Relaxed crystal structures

FeCoB (P6222), relaxed in r2SCAN:
{"group": "P6_222", "cell": {"a": 4.153, "c": 10.646}, "sites": [["Fe", "6f", 0.5, 0, 0.1092], ["Co", "6i", 0.1666, 0.3332, 0], ["B", "3b", 0, 0, 0.5], ["B", "3d", 0.5, 0, 0.5]]}
